Relaxed structures from a DFT study of these cases:
- MoO2Cl2 adsorbed on a full inhibitor layer of butylphosphonic acid (bound by BuPO3H2 → PC4H10O3* + ½ H2; 5.7 per nm²) on bare Ru(0001)
- the reaction MoO2Cl2 → MoO2Cl* + Cl* at a full inhibitor layer of butylphosphonic acid (bound by BuPO3H2 → PC4H10O3* + ½ H2; 5.7 per nm²) on bare Ru(0001)
- the reaction [C4H10O3P]H* + MoO2Cl2 → [C4H10O3P]MoOCl2(OH)* at a full inhibitor layer of butylphosphonic acid (bound by BuPO3H2 → PC4H10O3* + ½ H2; 5.7 per nm²) on bare Ru(0001)
- the reaction MoO2Cl2 → MoOCl2* + O* at a full inhibitor layer of butylphosphonic acid (bound by BuPO3H2 → PC4H10O3* + ½ H2; 5.7 per nm²) on bare Ru(0001)
- MoO2Cl2 adsorbed on a full inhibitor layer of butylphosphonic acid (bound by BuPO3H2 → PC4H10O3* + ½ H2; 5.7 per nm²), less one molecule per cell, on bare Ru(0001)
- the reaction MoO2Cl2 → MoO2Cl* + Cl* at a full inhibitor layer of butylphosphonic acid (bound by BuPO3H2 → PC4H10O3* + ½ H2; 5.7 per nm²), less one molecule per cell, on bare Ru(0001)

They can include metastable forms and reference structures, such as a clean host or a free molecule. Learned potentials proposed many of the starting structures, and made any amorphous part.

A slab (C36Cl2H90MoO29P9Ru100), relaxed in r2SCAN+rVV10 with the first 50 atoms held:
267
Lattice="13.485 0 0 -6.7425 11.6784 0 0 0 32.5" pbc="T T F"
Ru 0 1.557 6
Ru 2.697 1.557 6
Ru 5.394 1.557 6
Ru 8.091 1.557 6
Ru 10.788 1.557 6
Ru -1.349 3.893 6
Ru 1.348 3.893 6
Ru 4.045 3.893 6
Ru 6.742 3.893 6
Ru 9.439 3.893 6
Ru -2.697 6.229 6
Ru 0 6.229 6
Ru 2.697 6.229 6
Ru 5.394 6.229 6
Ru 8.091 6.229 6
Ru -4.046 8.564 6
Ru -1.349 8.564 6
Ru 1.348 8.564 6
Ru 4.045 8.564 6
Ru 6.742 8.564 6
Ru -5.394 10.9 6
Ru -2.697 10.9 6
Ru 0 10.9 6
Ru 2.697 10.9 6
Ru 5.394 10.9 6
Ru 1.348 0.779 8.126
Ru 4.045 0.779 8.126
Ru 6.742 0.779 8.126
Ru 9.439 0.779 8.126
Ru 12.136 0.779 8.126
Ru 0 3.114 8.126
Ru 2.697 3.114 8.126
Ru 5.394 3.114 8.126
Ru 8.091 3.114 8.126
Ru 10.788 3.114 8.126
Ru -1.349 5.45 8.126
Ru 1.348 5.45 8.126
Ru 4.045 5.45 8.126
Ru 6.742 5.45 8.126
Ru 9.439 5.45 8.126
Ru -2.697 7.786 8.126
Ru 0 7.786 8.126
Ru 2.697 7.786 8.126
Ru 5.394 7.786 8.126
Ru 8.091 7.786 8.126
Ru -4.046 10.121 8.126
Ru -1.349 10.121 8.126
Ru 1.348 10.121 8.126
Ru 4.045 10.121 8.126
Ru 6.742 10.121 8.126
Ru 8.088 6.232 10.242
Ru 1.352 8.562 10.241
Ru 6.754 8.566 10.201
Ru 0 10.896 10.25
Ru 10.79 1.545 10.256
Ru -0.008 1.558 10.261
Ru 2.694 1.556 10.251
Ru 5.388 1.569 10.251
Ru 8.096 1.563 10.259
Ru -1.353 3.885 10.271
Ru 1.34 3.893 10.258
Ru 4.045 3.9 10.264
Ru 6.746 3.882 10.258
Ru 9.43 3.89 10.268
Ru -2.696 6.231 10.263
Ru 0.001 6.224 10.253
Ru 2.702 6.229 10.256
Ru 5.39 6.25 10.263
Ru -4.039 8.552 10.254
Ru -1.353 8.563 10.256
Ru 4.068 8.555 10.27
Ru -5.394 10.904 10.252
Ru -2.68 10.904 10.254
Ru 2.696 10.891 10.254
Ru 5.397 10.896 10.268
Ru 9.42 0.744 12.283
Ru 12.125 0.747 12.314
Ru 1.334 0.757 12.291
Ru 4.048 0.782 12.281
Ru 6.715 0.778 12.266
Ru 0 3.113 12.315
Ru 2.692 3.11 12.275
Ru 5.376 3.138 12.299
Ru 8.076 3.091 12.33
Ru 10.768 3.09 12.295
Ru -1.355 5.444 12.3
Ru 6.746 5.428 12.273
Ru 1.352 5.456 12.295
Ru 4.051 5.482 12.312
Ru 9.429 5.476 12.289
Ru 8.17 7.739 12.307
Ru -2.718 7.787 12.317
Ru -0.008 7.772 12.271
Ru 2.675 7.781 12.337
Ru -4.02 10.127 12.278
Ru -1.314 10.12 12.298
Ru 1.355 10.112 12.26
Ru 4.032 10.13 12.335
Ru 6.77 10.161 12.305
Ru 5.377 7.766 12.421
O 6.877 8.571 13.468
O 9.151 0.534 14.345
O 4.005 0.717 14.346
O 6.781 5.361 14.318
O 9.497 5.466 14.35
O -0.124 7.699 14.322
O 2.438 7.965 14.319
O 1.469 0.663 14.384
O 11.893 0.71 14.371
O 10.666 3.132 14.364
O 2.671 3.164 14.379
O 0.126 3.281 14.446
O 1.454 5.404 14.361
O -4.013 10.181 14.414
O 6.637 0.778 14.473
O 7.971 2.839 14.494
O 4.342 9.977 14.516
O -1.02 10.095 14.487
H 4.121 3.274 14.641
O 5.138 3.443 14.565
H -0.816 4.483 14.637
O -1.51 5.237 14.594
Mo 4.167 7.91 14.631
O -2.578 8.133 14.639
H -3.226 8.927 14.697
H -0.385 11.518 14.707
O 4.295 5.785 14.769
P 8.05 1.399 14.944
P 1.447 3.97 14.883
P 10.549 4.539 14.92
H -6.241 11.387 14.936
P -3.964 11.665 14.875
P -1.086 8.643 14.985
P 5.55 4.918 15.058
P 5.173 11.13 15.206
O 6.65 10.663 15.346
Cl 6.052 7.922 16.162
C 2.746 0.074 16.67
C 8.217 1.102 16.704
C 1.549 3.961 16.663
H 9.296 3.955 16.745
C 10.275 4.449 16.683
H -3.677 6.552 16.689
C -0.827 8.518 16.745
H 8.12 0.008 16.765
H 4.745 0.847 16.784
H 11.894 1.782 16.807
H 3.51 2.068 16.803
H 6.595 3.861 16.804
C 6.016 4.785 16.775
H 3.5 11.369 16.848
H 9.275 1.305 16.882
H 2.61 4.105 16.88
H 6.723 5.605 16.912
H -0.774 7.44 16.925
H 0.185 8.894 16.937
C 4.586 11.365 16.856
H 1.725 0.348 16.951
H 1.284 2.951 16.994
H 0.938 5.999 16.955
H 11.004 3.771 17.133
Cl 2.972 8.116 17.066
H -3.834 10.754 17.078
C 3.763 1.082 17.204
H -2.878 8.873 17.311
H -0.313 4.817 17.366
C 0.763 5.025 17.421
C -3.261 5.812 17.379
H 4.897 10.481 17.416
C 11.954 0.93 17.497
H 6.363 1.892 17.554
H -2.238 6.127 17.606
C -1.874 9.165 17.646
H -1.811 10.254 17.557
H 13.017 0.721 17.655
H 4.301 5.689 17.719
C 7.411 1.748 17.827
H 4.327 3.925 17.808
C 4.953 4.821 17.866
H 7.823 2.741 18.036
H 7.085 8.017 18.148
H 8.356 5.565 18.398
H 4.255 8.383 18.518
C 3.847 1.144 18.727
H 10.351 1.753 18.687
C 9.393 5.801 18.658
C 11.325 1.273 18.845
C 1.23 5.062 18.872
H 2.302 5.277 18.869
H 6.879 0.009 18.977
H 4.444 2.021 18.997
H 4.414 0.282 19.09
C 7.519 0.894 19.095
H 1.9 2.036 19.056
H -1.026 3.109 19.133
H 9.369 6.813 19.07
H -1.717 7.654 19.144
O 7.121 7.991 19.123
C -1.709 8.745 19.103
H 8.54 0.512 19.193
C 5.604 4.881 19.246
H 1.92 0.292 19.311
H 6.297 4.04 19.348
H 1.113 4.069 19.321
H 6.209 5.789 19.307
H 0.666 7.098 19.301
O 6.317 10.412 19.278
H 11.133 0.357 19.406
C 2.502 1.209 19.437
H 9.854 3.795 19.373
O 4.632 8.438 19.455
H -0.717 9.046 19.458
H -3.791 9.059 19.632
C 12.217 2.185 19.67
C 9.875 4.83 19.723
C 0.518 6.1 19.716
P 6.084 9.036 19.742
H -0.555 5.897 19.761
H -0.33 1.674 19.899
H -2.584 5.047 20.029
C -2.795 9.278 20.028
H -2.73 10.359 20.167
H 3.949 3.985 20.343
C 7.168 1.643 20.371
H 6.124 1.963 20.394
C 4.603 4.862 20.393
H 3.968 5.75 20.374
H 3.22 8.63 20.374
H 2.633 1.37 20.509
H 7.795 2.533 20.474
H 11.744 2.462 20.614
H 9.245 4.886 20.614
H 0.9 6.114 20.738
O 2.37 8.685 20.875
H -2.721 8.819 21.016
H 7.36 1.02 21.243
H 0.069 10.375 21.21
H 5.114 4.839 21.358
H -6.503 11.39 21.412
C 6.23 8.724 21.501
O 2.925 11.156 21.49
H 6.28 7.638 21.62
H -5.162 9.274 21.561
P 2.267 9.895 21.871
H 5.293 9.052 21.962
C 0.498 10.003 22.147
C 7.421 9.425 22.161
H 5.144 0.082 22.343
H 0.101 8.995 22.301
C -6.288 10.919 22.374
H -4.193 11.461 22.417
H 6.302 11.062 22.991
C -5.089 11.581 23.033
H 7.614 8.947 23.127
H 7.474 0.171 23.241
H 1.492 0.972 23.181
O 2.873 9.304 23.246
C 0.133 10.934 23.303
C -1.345 11.307 23.309
H -1.951 10.397 23.386
H 3.342 10.004 23.713
H -4.875 11.137 24.009
H 0.398 10.456 24.252
C 5.047 0.589 24.436
H 3.991 0.859 24.419
H 5.629 1.51 24.354
H 5.265 0.146 25.411

A slab (C36Cl2H90MoO29P9Ru100, net moment 0.9 μB), relaxed in r2SCAN+rVV10 with the first 50 atoms held:
267
Lattice="13.485 0 0 -6.7425 11.6784 0 0 0 32.5" pbc="T T F"
Ru 0 1.557 6
Ru 2.697 1.557 6
Ru 5.394 1.557 6
Ru 8.091 1.557 6
Ru 10.788 1.557 6
Ru -1.349 3.893 6
Ru 1.348 3.893 6
Ru 4.045 3.893 6
Ru 6.742 3.893 6
Ru 9.439 3.893 6
Ru -2.697 6.229 6
Ru 0 6.229 6
Ru 2.697 6.229 6
Ru 5.394 6.229 6
Ru 8.091 6.229 6
Ru -4.046 8.564 6
Ru -1.349 8.564 6
Ru 1.348 8.564 6
Ru 4.045 8.564 6
Ru 6.742 8.564 6
Ru -5.394 10.9 6
Ru -2.697 10.9 6
Ru 0 10.9 6
Ru 2.697 10.9 6
Ru 5.394 10.9 6
Ru 1.348 0.779 8.126
Ru 4.045 0.779 8.126
Ru 6.742 0.779 8.126
Ru 9.439 0.779 8.126
Ru 12.136 0.779 8.126
Ru 0 3.114 8.126
Ru 2.697 3.114 8.126
Ru 5.394 3.114 8.126
Ru 8.091 3.114 8.126
Ru 10.788 3.114 8.126
Ru -1.349 5.45 8.126
Ru 1.348 5.45 8.126
Ru 4.045 5.45 8.126
Ru 6.742 5.45 8.126
Ru 9.439 5.45 8.126
Ru -2.697 7.786 8.126
Ru 0 7.786 8.126
Ru 2.697 7.786 8.126
Ru 5.394 7.786 8.126
Ru 8.091 7.786 8.126
Ru -4.046 10.121 8.126
Ru -1.349 10.121 8.126
Ru 1.348 10.121 8.126
Ru 4.045 10.121 8.126
Ru 6.742 10.121 8.126
Ru 10.791 1.541 10.249
Ru 2.695 1.554 10.25
Ru 5.39 1.568 10.248
Ru 1.346 8.562 10.237
Ru 6.756 8.564 10.201
Ru 0 10.898 10.248
Ru 2.695 10.892 10.248
Ru -0.007 1.556 10.26
Ru 8.097 1.565 10.26
Ru -1.349 3.888 10.265
Ru 1.341 3.891 10.254
Ru 4.045 3.9 10.257
Ru 6.75 3.884 10.261
Ru 9.425 3.898 10.27
Ru -2.7 6.228 10.282
Ru -0.002 6.223 10.252
Ru 2.698 6.23 10.253
Ru 5.397 6.246 10.27
Ru 8.096 6.229 10.26
Ru -4.041 8.552 10.262
Ru -1.357 8.56 10.254
Ru 4.063 8.553 10.264
Ru -5.393 10.901 10.258
Ru -2.682 10.904 10.252
Ru 5.405 10.895 10.269
Ru 9.424 0.739 12.279
Ru 1.342 0.761 12.29
Ru 4.056 0.788 12.283
Ru 6.716 0.78 12.266
Ru 12.128 0.75 12.316
Ru 0.006 3.11 12.314
Ru 2.693 3.111 12.271
Ru 5.374 3.142 12.287
Ru 8.079 3.089 12.339
Ru 10.77 3.088 12.259
Ru -1.352 5.435 12.312
Ru 6.75 5.426 12.294
Ru 1.353 5.456 12.285
Ru 4.052 5.489 12.308
Ru 9.432 5.474 12.346
Ru 8.177 7.727 12.315
Ru -2.725 7.791 12.333
Ru -0.018 7.766 12.265
Ru 2.677 7.79 12.331
Ru -4.011 10.135 12.284
Ru -1.312 10.117 12.289
Ru 1.354 10.113 12.256
Ru 4.037 10.125 12.307
Ru 6.769 10.158 12.32
Ru 5.351 7.762 12.378
O 6.847 8.527 13.442
O 9.16 0.511 14.338
O 10.684 3.067 14.267
O 1.46 5.41 14.335
O -0.182 7.644 14.303
O 2.341 8.049 14.302
O 1.485 0.683 14.38
O 11.904 0.693 14.4
O 4.031 0.766 14.366
O 2.682 3.169 14.383
O 6.746 5.373 14.368
O -0.984 10.077 14.428
O -3.978 10.227 14.4
O 6.647 0.758 14.476
O 7.986 2.816 14.506
O 0.155 3.273 14.454
O 5.14 3.432 14.474
O 9.531 5.386 14.501
O 4.324 9.959 14.483
H 4.135 3.224 14.597
H -0.777 4.41 14.658
O -1.494 5.155 14.656
O 4.233 5.755 14.697
Mo 4.051 7.88 14.684
O -2.585 8.156 14.687
H -0.377 11.494 14.698
H -3.223 8.95 14.761
H -6.195 11.362 14.841
P 2.808 0.026 14.881
P 8.06 1.373 14.948
P 1.469 3.985 14.884
P 10.602 4.411 14.972
P 5.489 4.902 15.048
P -1.076 8.643 14.988
O 6.697 10.576 15.159
P 5.212 11.066 15.155
H 8.854 6.265 15.971
Cl 5.94 7.857 16.155
H 7.836 8.824 16.378
C 2.682 0.046 16.662
C 8.25 1.08 16.709
H 10.724 2.858 16.657
C 10.4 3.903 16.691
C 1.53 4.059 16.668
C -0.696 8.635 16.72
H 1.603 0.026 16.836
H 9.309 3.89 16.794
C 5.791 4.586 16.785
H 0.401 8.598 16.754
H 1.437 11.665 16.799
H 9.305 1.314 16.864
H 3.302 2.12 16.892
H 5.687 3.5 16.855
H 6.859 4.808 16.882
H 1.462 6.194 16.87
O 8.578 6.306 16.914
O -4.807 8.839 16.878
C 4.742 11.208 16.858
H 3.714 11.561 16.889
H 1.038 3.157 17.048
H 2.583 3.984 16.952
H -0.108 5.438 16.968
H -3.71 10.766 17.029
H -0.747 1.295 17.136
H -1.07 7.689 17.12
Cl 2.925 8.264 17.053
H -0.94 10.755 17.11
C 0.936 5.327 17.272
H 4.717 10.19 17.253
C 3.303 1.189 17.461
H -2.338 9.746 17.506
C -1.251 9.792 17.539
C 12.423 0.404 17.696
H 4.35 0.958 17.674
H 6.384 1.599 17.699
H -2.371 5.68 17.737
C 7.46 1.751 17.826
H 7.633 2.83 17.809
P 8.946 7.572 17.796
C -2.455 4.604 17.891
H 3.966 5.076 17.87
C 5.046 5.232 17.947
H 5.191 6.31 17.949
H 6.585 11.51 17.921
H -1.444 4.216 18.043
O -3.158 7.639 18.307
H 1.488 1.627 18.489
H 10.907 1.481 18.734
H 4.017 8.536 18.719
C 2.509 1.34 18.756
C 1.053 5.314 18.791
H 6.761 7.806 18.752
C 11.735 0.814 18.991
H 9.193 4.747 18.977
C -0.83 9.706 19
C 10.201 4.352 19.149
H 2.112 5.262 19.067
H 0.939 7.438 19.06
C 7.731 7.46 19.116
H 0.262 9.783 19.055
H 7.653 0.118 19.203
H 2.42 0.352 19.217
C 7.927 1.175 19.164
H 9.019 1.18 19.182
H 5.359 3.55 19.239
H 0.591 4.402 19.193
C 5.579 4.619 19.237
H 6.674 4.68 19.221
H -0.624 6.618 19.19
H 3.177 3.316 19.337
H 10.077 3.272 19.293
H 7.628 6.392 19.319
C 0.438 6.543 19.432
H -1.1 8.719 19.375
H -4.685 9.985 19.434
H 4.533 11.606 19.44
H 5.402 0.091 19.462
O 4.525 8.804 19.536
H -0.41 2.418 19.585
C 3.059 2.323 19.77
H 7.119 10.031 19.929
H -2.585 10.594 19.877
C -1.507 10.765 19.855
C -0.85 1.507 20.001
H 4.03 2.001 20.151
C -5.366 9.709 20.247
H -0.028 0.857 20.311
H -2.618 6.057 20.29
C 7.418 1.897 20.401
H 7.754 2.936 20.418
C -2.689 4.975 20.402
C 8.131 8.195 20.393
H 6.328 1.902 20.458
H 3.958 5.263 20.544
C 5.048 5.275 20.499
H 5.342 6.325 20.545
H 0.552 6.531 20.517
O 2.58 10.098 20.483
H 2.385 2.421 20.624
H -1.684 4.591 20.595
H -4.357 7.868 20.703
H 1.693 9.781 20.691
P 3.643 8.936 20.84
H 12.075 1.793 20.894
H -1.148 10.752 20.887
H 7.439 7.899 21.19
H 7.793 1.41 21.304
H 10.182 4.758 21.279
O 2.976 7.73 21.349
H 5.427 4.775 21.393
H -4.919 11.499 21.413
C -4.961 10.414 21.533
H 5.222 10.6 21.474
H -3.973 10.082 21.863
C 4.802 9.716 21.964
H 5.624 9.006 22.102
H -5.667 10.197 22.338
H 3.358 10.789 23.148
C 4.179 10.081 23.308
H 3.737 9.188 23.758
H 5.651 11.572 23.792
C 5.196 10.694 24.264
H 6.01 9.979 24.427
H 10.528 0.145 25.462
C 4.58 11.086 25.6
H 4.142 10.219 26.098
H 5.323 11.518 26.272

A slab (C36Cl2H90MoO29P9Ru100), relaxed in r2SCAN+rVV10 with the first 50 atoms held:
267
Lattice="13.485 0 0 -6.7425 11.6784 0 0 0 32.5" pbc="T T F"
Ru 0 1.557 6
Ru 2.697 1.557 6
Ru 5.394 1.557 6
Ru 8.091 1.557 6
Ru 10.788 1.557 6
Ru -1.349 3.893 6
Ru 1.348 3.893 6
Ru 4.045 3.893 6
Ru 6.742 3.893 6
Ru 9.439 3.893 6
Ru -2.697 6.229 6
Ru 0 6.229 6
Ru 2.697 6.229 6
Ru 5.394 6.229 6
Ru 8.091 6.229 6
Ru -4.046 8.564 6
Ru -1.349 8.564 6
Ru 1.348 8.564 6
Ru 4.045 8.564 6
Ru 6.742 8.564 6
Ru -5.394 10.9 6
Ru -2.697 10.9 6
Ru 0 10.9 6
Ru 2.697 10.9 6
Ru 5.394 10.9 6
Ru 1.348 0.779 8.126
Ru 4.045 0.779 8.126
Ru 6.742 0.779 8.126
Ru 9.439 0.779 8.126
Ru 12.136 0.779 8.126
Ru 0 3.114 8.126
Ru 2.697 3.114 8.126
Ru 5.394 3.114 8.126
Ru 8.091 3.114 8.126
Ru 10.788 3.114 8.126
Ru -1.349 5.45 8.126
Ru 1.348 5.45 8.126
Ru 4.045 5.45 8.126
Ru 6.742 5.45 8.126
Ru 9.439 5.45 8.126
Ru -2.697 7.786 8.126
Ru 0 7.786 8.126
Ru 2.697 7.786 8.126
Ru 5.394 7.786 8.126
Ru 8.091 7.786 8.126
Ru -4.046 10.121 8.126
Ru -1.349 10.121 8.126
Ru 1.348 10.121 8.126
Ru 4.045 10.121 8.126
Ru 6.742 10.121 8.126
Ru 5.392 1.558 10.245
Ru 10.787 1.552 10.246
Ru 4.045 8.557 10.246
Ru 0.002 10.899 10.247
Ru 2.703 10.893 10.245
Ru -0.001 1.558 10.256
Ru 2.698 1.557 10.252
Ru 8.088 1.563 10.254
Ru -1.348 3.888 10.261
Ru 1.345 3.9 10.26
Ru 4.039 3.905 10.256
Ru 6.749 3.896 10.262
Ru 9.431 3.893 10.267
Ru -2.699 6.23 10.266
Ru 0.003 6.229 10.264
Ru 2.692 6.229 10.253
Ru 5.4 6.226 10.263
Ru 8.089 6.231 10.265
Ru -4.046 8.556 10.262
Ru -1.343 8.562 10.262
Ru 1.347 8.56 10.25
Ru 6.745 8.567 10.257
Ru -5.395 10.895 10.262
Ru -2.691 10.895 10.257
Ru 5.397 10.897 10.257
Ru 9.424 0.747 12.265
Ru 1.356 0.778 12.29
Ru 4.052 0.779 12.277
Ru 6.723 0.779 12.276
Ru 12.118 0.784 12.285
Ru 0.003 3.109 12.299
Ru 2.691 3.111 12.28
Ru 5.376 3.12 12.27
Ru 8.082 3.091 12.318
Ru 10.778 3.092 12.285
Ru -1.352 5.448 12.294
Ru 6.747 5.437 12.313
Ru 1.369 5.47 12.313
Ru 4.051 5.501 12.314
Ru 9.435 5.456 12.299
Ru -2.676 7.786 12.297
Ru 0.027 7.777 12.307
Ru 2.706 7.796 12.267
Ru 5.381 7.791 12.259
Ru 8.073 7.793 12.307
Ru -4.034 10.113 12.284
Ru -1.305 10.131 12.292
Ru 1.378 10.104 12.258
Ru 4.037 10.079 12.297
Ru 6.739 10.12 12.313
O 9.205 0.549 14.319
O 11.978 0.698 14.32
O 4.015 0.767 14.374
O 2.636 3.114 14.402
O 10.73 3.098 14.366
O 0.111 3.287 14.416
O 5.156 3.252 14.448
O 6.678 5.237 14.432
O 1.455 5.396 14.409
O 9.53 5.394 14.416
O 0.024 7.796 14.434
O 8.077 7.914 14.368
O 4.159 10.004 14.388
O -3.912 10.153 14.422
O 1.488 0.55 14.531
O 8.024 2.864 14.45
O -1.459 5.231 14.547
O 4.209 5.649 14.482
O -2.495 8.056 14.54
O -1.042 10.124 14.46
O 6.66 10.36 14.505
O 6.705 0.799 14.554
H 4.196 2.973 14.591
H -0.754 4.459 14.564
H -3.193 8.786 14.633
H -5.985 11.408 14.586
H -0.283 11.529 14.754
P 8.139 1.439 14.932
P 1.441 3.95 14.892
P 10.647 4.498 14.93
P 5.25 10.954 14.878
P -3.843 11.599 14.93
P 5.35 4.767 14.982
P -1.061 8.683 14.98
H 5.378 7.24 15.117
H 8.468 5.822 15.536
P 7.483 7.67 15.713
O 5.907 7.737 15.77
O 8.064 6.341 16.294
H 12.299 1.537 16.478
C 8.478 1.334 16.69
H 9.552 1.566 16.706
C 1.377 3.856 16.69
C 10.537 4.383 16.709
H 7.54 9.807 16.684
C 5.1 11.14 16.666
C -3.747 11.533 16.717
C 5.177 4.491 16.766
H 0.503 5.833 16.794
C -1.101 8.696 16.773
H 4.019 11.196 16.833
H 8.409 0.27 16.944
H 0.614 3.095 16.893
H 5.556 3.477 16.917
H 9.53 3.996 16.896
H 4.087 4.425 16.875
H -4.452 8.901 16.888
H 3.3 1.969 17.03
H 2.314 3.436 17.048
H 11.235 3.597 17.021
C 7.943 8.837 16.967
H -3.215 10.613 16.968
H -1.096 10.853 16.969
H -3.297 6.481 17.068
H 2.318 7.697 17.11
H -0.495 7.858 17.124
H -2.133 8.471 17.063
H -4.77 11.385 17.068
H 0.121 0.626 17.186
C 12.515 0.739 17.195
H 5.44 10.225 17.158
H 4.699 0.999 17.388
H 7.687 3.221 17.415
C 1.058 5.148 17.445
H 0.434 10.084 17.352
C 3.609 1.024 17.477
C -2.725 5.663 17.509
H -1.674 5.948 17.454
C -0.647 9.983 17.457
C 7.763 2.178 17.741
H 2 5.648 17.701
H 5.364 6.429 17.72
O 1.953 8.387 17.679
H 6.817 5.446 17.767
H 6.739 1.821 17.881
C 5.734 5.413 17.851
H -0.681 4.407 18.426
C 7.553 8.453 18.393
H 6.462 8.456 18.505
H 10.957 1.05 18.627
C 12.043 1.16 18.59
H 7.877 7.43 18.605
H -1.242 2.229 18.723
C 0.268 4.865 18.717
H 2.311 10.661 18.83
C 3.161 0.946 18.935
H 2.067 0.997 18.94
H 9.515 2.572 18.898
C -1.044 9.943 18.929
H 9.258 5.269 18.981
C -3.149 5.481 18.962
H -2.135 9.847 18.986
H 3.98 10.171 19.026
C 8.546 2.086 19.052
H 5.876 0.401 19.181
H 8.768 1.032 19.24
H 1.216 2.99 19.237
C 5.366 4.927 19.243
H 0.02 5.809 19.206
P 2.538 8.343 19.17
H -5.615 10.428 19.163
H 5.654 3.878 19.341
O 3.685 7.397 19.256
H -4.212 9.402 19.253
H -3.333 11.637 19.333
H 3.51 3.013 19.443
H 10.826 4.594 19.382
H 4.28 4.967 19.369
H -3.33 7.583 19.431
H -0.638 9.041 19.392
C -5.299 9.409 19.394
C 2.98 10.061 19.453
C 0.965 3.945 19.702
H 5.811 11.008 19.659
C -0.592 11.164 19.705
C 12.662 0.412 19.76
H 0.242 0.63 19.849
C 3.716 2.024 19.841
C -2.838 6.692 19.824
H 0.489 11.169 19.836
H -1.765 6.892 19.855
H 4.795 1.934 19.96
H 1.883 4.395 20.085
O 1.358 7.994 20.106
H 7.717 3.745 20.176
H 7.119 5.739 20.239
C 7.888 2.676 20.286
C 6.03 5.745 20.341
H 5.701 6.783 20.299
H 6.93 2.2 20.5
H 0.324 3.739 20.559
H 12.195 0.702 20.703
H 3.284 6.597 20.661
H -1.035 11.196 20.7
H 3.27 1.97 20.836
C 7.857 9.072 20.838
H -3.168 6.551 20.855
C 2.943 10.541 20.903
H 3.223 11.6 20.919
H 6.777 9.061 21.001
H 8.234 8.084 21.105
H 8.526 2.532 21.16
H 5.784 5.354 21.33
H 1.917 10.489 21.277
O 2.812 6.315 21.491
H -5.19 9.796 21.528
H 4.883 9.818 21.486
O -0.021 5.973 21.722
Mo 1.175 7.11 21.944
H 3.596 8.712 21.868
C 3.854 9.779 21.857
Cl 0.005 9.071 22.454
C 3.785 10.333 23.272
H 4.094 11.381 23.295
H 2.767 10.274 23.663
H 4.433 9.775 23.949
Cl 1.736 6.916 24.156
